Relaxed structures: Au(001) on B2O3(01−11) (trigonal boria structure)

The metal film is strained to fit the substrate, and the learned potential PET-MAD placed it. DFT then relaxed the substrate's upper half and the film's two nearest planes, with the rest of the film rigid.

The strained film alone (36 Au atoms), relaxed in r2SCAN+rVV10:
36
Lattice="-8.6477 0 0 -2.1619 -9.0341 0 0 0 29.1357" pbc="T T F"
Au -10.071 -7.007 17.526
Au -7.172 -6.993 17.531
Au -4.291 -7.034 17.536
Au -7.415 -3.977 17.516
Au -1.67 -3.955 17.508
Au -4.541 -3.92 17.537
Au -7.658 -0.985 17.489
Au -1.895 -0.981 17.483
Au -4.779 -0.949 17.495
Au -8.506 -8.498 19.487
Au -5.622 -8.504 19.498
Au -2.734 -8.512 19.491
Au -8.745 -5.478 19.482
Au -5.851 -5.478 19.484
Au -2.978 -5.479 19.477
Au -8.977 -2.471 19.489
Au -6.101 -2.457 19.495
Au -3.208 -2.454 19.5
Au -10.061 -6.986 21.486
Au -7.178 -6.986 21.486
Au -4.296 -6.986 21.486
Au -7.418 -3.974 21.486
Au -4.536 -3.974 21.486
Au -1.653 -3.974 21.486
Au -7.659 -0.963 21.486
Au -4.776 -0.963 21.486
Au -1.894 -0.963 21.486
Au -8.499 -8.491 23.536
Au -5.617 -8.491 23.536
Au -2.734 -8.491 23.536
Au -8.74 -5.48 23.536
Au -5.857 -5.48 23.536
Au -2.975 -5.48 23.536
Au -8.98 -2.469 23.536
Au -6.097 -2.469 23.536
Au -3.215 -2.469 23.536

The substrate's slab alone (36 B and 54 O atoms), relaxed in r2SCAN+rVV10:
90
Lattice="-8.6477 0 0 -2.1619 -9.0341 0 0 0 29.1357" pbc="T T F"
O -9.038 -7.38 5.5
O -4.714 -7.38 5.5
O -6.943 -0.705 5.776
O -2.619 -0.705 5.776
B -8.457 -8.528 5.929
B -4.133 -8.528 5.929
O -6.168 -5.652 6.043
O -1.844 -5.652 6.043
B -6.655 -4.462 6.436
B -2.331 -4.462 6.436
O -8.02 -4.31 6.381
O -3.696 -4.31 6.381
B -9.598 -6.573 6.46
B -5.274 -6.573 6.46
O -7.348 -8.466 6.755
O -3.024 -8.466 6.755
O -5.856 -3.382 6.752
O -1.533 -3.382 6.752
B -8.807 -3.27 6.763
B -4.484 -3.27 6.763
B -7.208 -1.299 6.985
B -2.884 -1.299 6.985
O -8.306 -2.08 7.183
O -3.982 -2.08 7.183
O -9.291 -6.821 7.79
O -4.968 -6.821 7.79
B -7.656 -8.99 7.981
B -3.332 -8.99 7.981
O -6.537 -0.85 8.108
O -2.213 -0.85 8.108
O -6.629 -5.603 8.932
O -2.305 -5.603 8.932
B -9.881 -6.456 8.971
B -5.557 -6.456 8.971
O -6.951 -8.581 9.068
O -2.628 -8.581 9.068
O -8.321 -4.143 9.532
O -3.997 -4.143 9.532
B -7.285 -4.939 9.93
B -2.962 -4.939 9.93
O -5.85 -2.801 9.938
O -1.526 -2.801 9.938
B -8.811 -2.956 9.995
B -4.488 -2.956 9.995
O -9.301 -6.872 10.153
O -4.977 -6.872 10.153
O -8.013 -1.882 10.309
O -3.689 -1.882 10.309
B -6.648 -1.734 10.263
B -2.324 -1.734 10.263
B -7.253 -8.832 10.393
B -2.929 -8.832 10.393
O -6.144 -0.573 10.788
O -1.82 -0.573 10.788
O -6.949 -5.159 11.238
O -2.625 -5.159 11.238
B -9.863 -7.294 11.34
B -5.539 -7.294 11.34
O -6.594 -8.169 11.387
O -2.27 -8.169 11.387
O -8.679 -3.826 12.191
O -4.355 -3.826 12.191
B -7.646 -4.733 12.323
B -3.322 -4.733 12.323
O -9.28 -6.913 12.519
O -4.956 -6.913 12.519
O -6.136 -2.607 13.112
O -1.812 -2.607 13.112
B -9.358 -3.383 13.313
B -5.034 -3.383 13.313
O -7.344 -5.257 13.55
O -3.021 -5.257 13.55
B -6.638 -1.42 13.538
B -2.314 -1.42 13.538
O -8.011 -1.307 13.546
O -3.687 -1.307 13.546
B -9.591 -7.154 13.849
B -5.267 -7.154 13.849
O -5.85 -0.384 13.934
O -1.526 -0.384 13.934
B -4.486 -0.228 13.871
B -0.162 -0.228 13.871
O -10.485 -8.074 14.269
O -6.161 -8.074 14.269
B -8.454 -5.193 14.374
B -4.13 -5.193 14.374
O -9.101 -3.98 14.521
O -4.778 -3.98 14.521
O -9.037 -6.339 14.806
O -4.713 -6.339 14.806

The strained film alone (36 Au atoms), relaxed in r2SCAN+rVV10:
36
Lattice="-8.6477 0 0 -2.1619 -9.0341 0 0 0 29.1357" pbc="T T F"
Au -10.059 -6.962 17.121
Au -7.176 -6.962 17.121
Au -4.293 -6.962 17.121
Au -7.416 -3.95 17.121
Au -4.534 -3.95 17.121
Au -1.651 -3.95 17.121
Au -7.656 -0.939 17.121
Au -4.774 -0.939 17.121
Au -1.891 -0.939 17.121
Au -8.496 -8.465 19.091
Au -5.614 -8.465 19.091
Au -2.731 -8.465 19.091
Au -8.736 -5.454 19.091
Au -5.854 -5.454 19.091
Au -2.971 -5.454 19.091
Au -8.977 -2.442 19.091
Au -6.094 -2.442 19.091
Au -3.211 -2.442 19.091
Au -10.055 -6.954 21.085
Au -7.172 -6.954 21.085
Au -4.29 -6.954 21.085
Au -7.413 -3.943 21.085
Au -4.53 -3.943 21.085
Au -1.648 -3.943 21.085
Au -7.653 -0.932 21.085
Au -4.77 -0.932 21.085
Au -1.888 -0.932 21.085
Au -8.494 -8.46 23.135
Au -5.611 -8.46 23.135
Au -2.729 -8.46 23.135
Au -8.734 -5.449 23.135
Au -5.851 -5.449 23.135
Au -2.969 -5.449 23.135
Au -8.974 -2.437 23.135
Au -6.092 -2.437 23.135
Au -3.209 -2.437 23.135
